Relaxed crystal structures

Al2BN3 (R3m), relaxed in r2SCAN:
{"group": "R3m", "cell": {"a": 2.952, "c": 21.409}, "sites": [["Al", "3a", 0, 0, 0], ["Al", "3a", 0, 0, 0.2142], ["B", "3a", 0, 0, 0.4347], ["N", "3a", 0, 0, 0.1261], ["N", "3a", 0, 0, 0.364], ["N", "3a", 0, 0, 0.9127]]}

Al2BN3 (P21), relaxed in r2SCAN:
{"group": "P2_1", "cell": {"a": 3.047, "b": 4.403, "c": 17.025, "beta": 93.83}, "sites": [["Al", "2a", 0.2668, 0, 0.0451], ["N", "2a", 0.767, 0.7483, 0.0457], ["Al", "2a", 0.8009, 0.4993, 0.1366], ["N", "2a", 0.3007, 0.2487, 0.1358], ["Al", "2a", 0.3343, -0.0019, 0.2257], ["N", "2a", 0.8347, 0.7499, 0.2268], ["Al", "2a", 0.8748, 0.538, 0.3226], ["N", "2a", 0.3697, 0.2451, 0.3153], ["N", "2a", 0.377, 0.7498, 0.3898], ["B", "2a", 0.3989, 0.0816, 0.3892], ["B", "2a", 0.4558, 0.5871, 0.4638], ["N", "2a", 0.4632, 0.2531, 0.4632]]}

Al2BN3 (P21), no spin, relaxed in r2SCAN:
{"group": "P2_1", "cell": {"a": 3.106, "b": 4.345, "c": 34.294, "beta": 90.62}, "sites": [["Al", "2a", 0.2527, 0, 0.0226], ["N", "2a", 0.7527, 0.7505, 0.0226], ["Al", "2a", 0.7581, 0.5, 0.0677], ["N", "2a", 0.2581, 0.2505, 0.0677], ["Al", "2a", 0.2634, 0, 0.1128], ["N", "2a", 0.7634, 0.7505, 0.1128], ["Al", "2a", 0.7688, 0.5, 0.158], ["N", "2a", 0.2688, 0.2504, 0.158], ["Al", "2a", 0.2742, -0.0001, 0.2031], ["N", "2a", 0.7742, 0.7504, 0.2031], ["Al", "2a", 0.7793, 0.4994, 0.2482], ["N", "2a", 0.2795, 0.2505, 0.2482], ["Al", "2a", 0.2864, -0.0015, 0.2932], ["N", "2a", 0.7845, 0.7519, 0.293], ["Al", "2a", 0.8077, 0.5265, 0.3395], ["N", "2a", 0.3019, 0.2496, 0.3379], ["N", "2a", 0.1112, 0.7672, 0.3766], ["B", "2a", 0.2221, 0.0888, 0.3753], ["B", "2a", 0.2314, 0.6029, 0.4118], ["N", "2a", 0.2583, 0.2672, 0.4113], ["N", "2a", 0.339, 0.7674, 0.4473], ["B", "2a", 0.3405, 0.1007, 0.4472], ["B", "2a", 0.4473, 0.6007, 0.4824], ["N", "2a", 0.4418, 0.2675, 0.4825]]}

Al2BN3 (C2), relaxed in r2SCAN:
{"group": "C2", "cell": {"a": 111.587, "b": 4.338, "c": 3.115, "beta": 91.41}, "sites": [["Al", "4c", 0.2431, 0.5, 0.2439], ["N", "4c", 0.2431, 0.2508, 0.7439], ["Al", "4c", 0.2292, 0, 0.7317], ["N", "4c", 0.2292, 0.7508, 0.2317], ["Al", "4c", 0.2153, 0.5, 0.2194], ["N", "4c", 0.2153, 0.2508, 0.7194], ["Al", "4c", 0.2014, 0, 0.7072], ["N", "4c", 0.2014, 0.7508, 0.2072], ["Al", "4c", 0.1876, 0.5, 0.195], ["N", "4c", 0.1876, 0.2508, 0.695], ["Al", "4c", 0.1737, 0, 0.6827], ["N", "4c", 0.1737, 0.7508, 0.1827], ["Al", "4c", 0.1598, 0.5, 0.1705], ["N", "4c", 0.1598, 0.2508, 0.6705], ["Al", "4c", 0.1459, 0, 0.6583], ["N", "4c", 0.1459, 0.7508, 0.1583], ["Al", "4c", 0.132, 0.5, 0.1461], ["N", "4c", 0.132, 0.2508, 0.6461], ["Al", "4c", 0.1182, -0.0001, 0.6338], ["N", "4c", 0.1182, 0.7507, 0.1338], ["Al", "4c", 0.1043, 0.4993, 0.1213], ["N", "4c", 0.1043, 0.2509, 0.6215], ["Al", "4c", 0.0905, -0.0015, 0.6108], ["N", "4c", 0.0905, 0.7523, 0.1089], ["Al", "4c", 0.0762, 0.5262, 0.1141], ["N", "4c", 0.0767, 0.25, 0.6087], ["N", "4c", 0.0648, 0.768, 0.3975], ["B", "4c", 0.0652, 0.0892, 0.5118], ["B", "4c", 0.054, 0.6036, 0.5053], ["N", "4c", 0.0541, 0.2679, 0.5335], ["N", "4c", 0.0431, 0.768, 0.5994], ["B", "4c", 0.0431, 0.1014, 0.6018], ["B", "4c", 0.0323, 0.6015, 0.6955], ["N", "4c", 0.0323, 0.2681, 0.6915], ["N", "4c", 0.0215, 0.768, 0.7949], ["B", "4c", 0.0215, 0.1014, 0.7934], ["B", "4c", 0.0107, 0.6014, 0.8968], ["N", "4c", 0.0107, 0.268, 0.8962], ["N", "2a", 0, 0.768, 0], ["B", "2a", 0, 0.1014, 0]]}

Al2BN3 (Pm), relaxed in r2SCAN:
{"group": "Pm", "cell": {"a": 4.997, "b": 3.138, "c": 15.212, "beta": 89.66}, "sites": [["Al", "1a", 0, 0, 0.008], ["N", "1a", 0.3881, 0, 0.9858], ["Al", "1b", 0.5133, 0.5, 0.0477], ["N", "1b", 0.887, 0.5, 0.0667], ["Al", "1b", 0.0095, 0.5, 0.1802], ["N", "1b", 0.3902, 0.5, 0.1695], ["Al", "1a", 0.5093, 0, 0.2289], ["N", "1a", 0.8898, 0, 0.2385], ["Al", "1a", 0.0079, 0, 0.3551], ["N", "1a", 0.3889, 0, 0.348], ["Al", "1b", 0.5066, 0.5, 0.4053], ["N", "1b", 0.8876, 0.5, 0.4154], ["Al", "1b", 0.0096, 0.5, 0.5341], ["N", "1b", 0.3842, 0.5, 0.5214], ["Al", "1a", 0.4979, 0, 0.5776], ["N", "1a", 0.8839, 0, 0.5932], ["N", "1a", 0.411, 0, 0.6915], ["N", "1a", 0.9061, 0, 0.6923], ["B", "1a", 0.163, 0, 0.7363], ["B", "1a", 0.6521, 0, 0.7401], ["N", "1a", 0.1566, 0, 0.8322], ["N", "1a", 0.6529, 0, 0.8354], ["B", "1a", 0.4022, 0, 0.8842], ["B", "1a", 0.9053, 0, 0.8795]]}

Al2BN3 (P21), relaxed in r2SCAN:
{"group": "P2_1", "cell": {"a": 3.098, "b": 4.425, "c": 17.298, "beta": 94.83}, "sites": [["Al", "2a", 0.2712, 0.002, 0.045], ["N", "2a", 0.7708, 0.7528, 0.0443], ["Al", "2a", 0.8128, 0.5007, 0.1331], ["N", "2a", 0.3134, 0.2529, 0.1344], ["Al", "2a", 0.3542, 0, 0.2239], ["N", "2a", 0.8547, 0.7579, 0.2209], ["Al", "2a", 0.8955, 0.5268, 0.3098], ["N", "2a", 0.3793, 0.2465, 0.3103], ["N", "2a", 0.6124, 0.6231, 0.3971], ["B", "2a", 0.4935, 0.3026, 0.3942], ["B", "2a", 0.5411, 0.7926, 0.4651], ["N", "2a", 0.4993, 0.1217, 0.4631]]}

Al2BN3 (C2), relaxed in r2SCAN:
{"group": "C2", "cell": {"a": 8.224, "b": 4.559, "c": 2.899, "beta": 98.94}, "sites": [["Al", "4c", 0.1553, 0.52, 0.7228], ["N", "4c", 0.1495, 0.2342, 0.2136], ["B", "2a", 0, 0.0649, 0], ["N", "2a", 0, 0.7475, 0]]}
